Relaxed structures from a DFT study of these cases:
- Mo in place of one Si atom in the top plane of the Co/Si-terminated CoSi2(110) surface
- Mo in place of one Si atom 1.9 Å below the Co/Si-terminated CoSi2(110) surface
- Mo in place of one Si atom 3.8 Å below the Co/Si-terminated CoSi2(110) surface

They can include metastable forms, forms that only their symmetry keeps from distorting, and reference structures, such as a clean host or a free molecule. Many lattices were held, and may come from another functional. Learned potentials proposed many of the starting structures, and made any amorphous part.

A slab (24 Co, 1 Mo and 47 Si atoms), relaxed in rev-vdW-DF2 with the first 24 atoms held:
72
Lattice="9.2596 0 0 -3.0865 8.73 0 0 0 23" pbc="T T F"
Si 0.772 1.091 5.5
Co 3.086 1.091 5.5
Si 5.401 1.091 5.5
Co 0 3.274 5.5
Si 2.315 3.274 5.5
Si 6.945 3.274 5.5
Si -0.772 5.456 5.5
Si 3.858 5.456 5.5
Co 6.173 5.456 5.5
Si 0.772 7.639 5.5
Co 3.086 7.639 5.5
Si 5.402 7.639 5.5
Co 0 0 7.39
Si 2.315 0 7.39
Si 6.945 0 7.39
Si -0.772 2.183 7.39
Si 3.858 2.183 7.39
Co 6.173 2.183 7.39
Si 0.772 4.365 7.39
Co 3.087 4.365 7.39
Si 5.401 4.365 7.39
Si -2.315 6.548 7.39
Co 0 6.548 7.39
Si 2.315 6.548 7.39
Si 0.767 1.09 9.29
Co 3.091 1.088 9.267
Si 5.409 1.1 9.292
Co -0.004 3.269 9.307
Si 2.315 3.267 9.281
Si 6.942 3.277 9.285
Si -0.775 5.452 9.276
Si 3.855 5.46 9.282
Co 6.17 5.462 9.294
Si 0.768 7.633 9.287
Co 3.083 7.647 9.266
Si 5.398 7.643 9.293
Si 2.313 6.542 11.138
Si -0.784 8.72 11.137
Si 6.938 0.001 11.159
Co 9.248 0.007 11.192
Si -0.736 2.213 11.245
Si 3.854 2.178 11.164
Co 6.189 2.197 11.193
Si 0.77 4.339 11.206
Co 3.085 4.359 11.163
Si 5.396 4.391 11.202
Co -0.011 6.534 11.171
Si 6.914 6.532 11.217
Co 3.058 1.059 13.001
Si 2.312 3.245 13.046
Co 3.072 7.62 12.998
Si 0.759 1.091 13.093
Si 5.374 1.073 13.109
Si 6.873 3.171 13.077
Co 6.173 5.425 13.13
Si -0.683 5.542 13.053
Si 3.84 5.453 13.078
Si 0.776 7.638 13.098
Si 5.375 7.622 13.08
Co 0.028 3.317 13.185
Si 3.788 2.145 14.931
Co 2.96 4.407 14.883
Co 6.132 8.72 14.927
Co 6.095 2.16 14.986
Mo -1.542 4.403 15.047
Co 0.027 6.557 14.979
Si 2.314 6.655 15.011
Si -0.763 8.728 14.952
Si 3.782 8.689 14.955
Si 8.497 2.084 15.051
Si 5.193 4.355 15.072
Si 6.861 6.667 15.108

A slab (24 Co, 1 Mo and 47 Si atoms), relaxed in rev-vdW-DF2 with the first 24 atoms held:
72
Lattice="9.2596 0 0 -3.0865 8.73 0 0 0 23" pbc="T T F"
Si 0.772 1.091 5.5
Co 3.086 1.091 5.5
Si 5.401 1.091 5.5
Co 0 3.274 5.5
Si 2.315 3.274 5.5
Si 6.945 3.274 5.5
Si -0.772 5.456 5.5
Si 3.858 5.456 5.5
Co 6.173 5.456 5.5
Si 0.772 7.639 5.5
Co 3.086 7.639 5.5
Si 5.402 7.639 5.5
Co 0 0 7.39
Si 2.315 0 7.39
Si 6.945 0 7.39
Si -0.772 2.183 7.39
Si 3.858 2.183 7.39
Co 6.173 2.183 7.39
Si 0.772 4.365 7.39
Co 3.087 4.365 7.39
Si 5.401 4.365 7.39
Si -2.315 6.548 7.39
Co 0 6.548 7.39
Si 2.315 6.548 7.39
Si 0.773 1.093 9.291
Co 3.093 1.089 9.281
Si 5.41 1.092 9.293
Co -0.003 3.269 9.282
Si 2.315 3.268 9.282
Si 6.946 3.276 9.291
Si -0.776 5.454 9.282
Si 3.853 5.453 9.288
Co 6.169 5.461 9.281
Si 0.77 7.633 9.288
Co 3.087 7.64 9.278
Si 5.399 7.647 9.293
Co 0.001 0.016 11.192
Si -0.758 2.202 11.201
Si 3.867 2.178 11.169
Co 6.188 2.189 11.192
Si 0.764 4.354 11.174
Co 3.074 4.352 11.175
Si 5.396 4.361 11.165
Co -0.008 6.531 11.175
Si 2.308 6.538 11.164
Si 6.938 6.554 11.169
Si -0.773 8.723 11.165
Si 3.857 8.729 11.178
Co 3.083 1.089 13.017
Co 6.173 5.452 13.017
Co 3.07 7.615 13.026
Si 0.751 1.094 13.125
Si 5.411 1.084 13.101
Co 0.038 3.327 13.121
Si 2.348 3.282 13.108
Si 6.955 3.255 13.125
Si -0.774 5.489 13.109
Si 3.858 5.453 13.079
Si 0.769 7.638 13.079
Si 5.392 7.645 13.101
Si 2.275 0.041 14.931
Si 3.858 2.175 14.944
Co 3.13 4.349 14.941
Si 5.453 4.34 14.93
Si 6.939 6.546 14.943
Co -0.029 6.583 14.941
Co 9.202 0.002 14.962
Co 6.195 2.128 14.962
Si 2.322 6.557 15.01
Si 3.789 8.632 14.984
Si -0.725 2.248 15.074
Mo 0.767 4.357 15.078

A slab (24 Co, 1 Mo and 47 Si atoms), relaxed in rev-vdW-DF2 with the first 24 atoms held:
72
Lattice="9.2596 0 0 -3.0865 8.73 0 0 0 23" pbc="T T F"
Si 0.772 1.091 5.5
Co 3.086 1.091 5.5
Si 5.401 1.091 5.5
Co 0 3.274 5.5
Si 2.315 3.274 5.5
Si 6.945 3.274 5.5
Si -0.772 5.456 5.5
Si 3.858 5.456 5.5
Co 6.173 5.456 5.5
Si 0.772 7.639 5.5
Co 3.086 7.639 5.5
Si 5.402 7.639 5.5
Co 0 0 7.39
Si 2.315 0 7.39
Si 6.945 0 7.39
Si -0.772 2.183 7.39
Si 3.858 2.183 7.39
Co 6.173 2.183 7.39
Si 0.772 4.365 7.39
Co 3.087 4.365 7.39
Si 5.401 4.365 7.39
Si -2.315 6.548 7.39
Co 0 6.548 7.39
Si 2.315 6.548 7.39
Si 0.764 1.081 9.293
Co 3.082 1.093 9.286
Si 5.4 1.1 9.289
Co 0.003 3.27 9.286
Si 2.316 3.275 9.299
Si 6.947 3.27 9.289
Co 6.177 5.446 9.275
Si -0.763 5.458 9.289
Si 3.861 5.46 9.29
Si 0.767 7.639 9.289
Co 3.076 7.639 9.275
Si 5.4 7.637 9.294
Si 2.316 0.009 11.186
Si 6.937 0.001 11.16
Si -0.762 2.186 11.186
Si 3.876 2.192 11.179
Co 6.188 2.189 11.185
Si 0.776 4.384 11.179
Co 3.093 4.373 11.181
Si 5.404 4.368 11.18
Si -2.311 6.54 11.16
Co 0.002 6.563 11.185
Si 2.317 6.55 11.18
Co 6.164 8.717 11.203
Co 3.111 1.11 13.048
Co 0.01 3.302 13.048
Co 6.182 5.466 13.032
Co 3.094 7.65 13.032
Si 5.452 1.124 13.145
Si 2.346 3.317 13.127
Si 6.942 3.28 13.123
Si -0.757 5.514 13.145
Si 3.859 5.457 13.114
Si 0.779 7.638 13.123
Si 5.394 7.628 13.136
Mo 0.771 1.09 13.172
Si 2.404 0.041 15.036
Si 3.853 2.167 14.989
Co 6.192 2.226 15.01
Si -0.761 2.28 15.037
Si 0.759 4.354 14.99
Co 3.106 4.392 14.994
Si 5.429 4.42 14.964
Si 6.951 6.526 14.979
Co 0.035 6.579 15.01
Si 2.358 6.592 14.964
Si 3.836 8.728 14.979
Co 6.168 8.723 15.034

A slab (24 Co, 1 Mo and 47 Si atoms), relaxed in rev-vdW-DF2 with the first 24 atoms held:
72
Lattice="9.2596 0 0 -3.0865 8.73 0 0 0 23" pbc="T T F"
Si 0.772 1.091 5.5
Co 3.086 1.091 5.5
Si 5.401 1.091 5.5
Co 0 3.274 5.5
Si 2.315 3.274 5.5
Si 6.945 3.274 5.5
Si -0.772 5.456 5.5
Si 3.858 5.456 5.5
Co 6.173 5.456 5.5
Si 0.772 7.639 5.5
Co 3.086 7.639 5.5
Si 5.402 7.639 5.5
Co 0 0 7.39
Si 2.315 0 7.39
Si 6.945 0 7.39
Si -0.772 2.183 7.39
Si 3.858 2.183 7.39
Co 6.173 2.183 7.39
Si 0.772 4.365 7.39
Co 3.087 4.365 7.39
Si 5.401 4.365 7.39
Si -2.315 6.548 7.39
Co 0 6.548 7.39
Si 2.315 6.548 7.39
Si 0.764 1.099 9.301
Co 3.088 1.093 9.283
Si 5.407 1.1 9.299
Co -0.002 3.285 9.28
Si 2.322 3.282 9.299
Si 6.934 3.256 9.295
Si 3.845 5.44 9.295
Si -0.757 5.467 9.287
Co 6.171 5.453 9.306
Si 0.782 7.634 9.301
Co 3.098 7.641 9.28
Si 5.407 7.656 9.287
Co -0.008 0.025 11.215
Si 2.332 0.024 11.196
Si 6.931 0.005 11.184
Si -0.781 2.218 11.182
Si 3.851 2.172 11.185
Co 6.16 2.182 11.214
Si 0.78 4.354 11.184
Co 3.09 4.352 11.214
Si 5.393 4.353 11.204
Mo -2.315 6.547 11.232
Co 0.026 6.548 11.215
Si 2.352 6.55 11.182
Si 0.769 1.103 13.144
Co 3.093 1.1 13.062
Co -0.006 3.282 13.057
Co 6.163 5.442 13.117
Si 0.784 7.64 13.143
Co 3.097 7.636 13.057
Si 5.412 1.099 13.151
Si 6.93 3.238 13.159
Si 2.319 3.286 13.151
Si 3.83 5.43 13.159
Si -0.736 5.461 13.156
Si 5.394 7.674 13.156
Co -0.004 0.017 15.013
Si 2.331 0.023 14.975
Si -0.753 2.226 14.991
Si 3.842 2.159 14.984
Co 6.18 2.16 15.035
Si 0.738 4.329 14.993
Si 5.379 4.334 15.004
Co 3.063 4.364 15.035
Co 0.018 6.55 15.013
Si -2.298 6.571 14.963
Si 2.35 6.58 14.991
Si 3.836 8.686 14.993
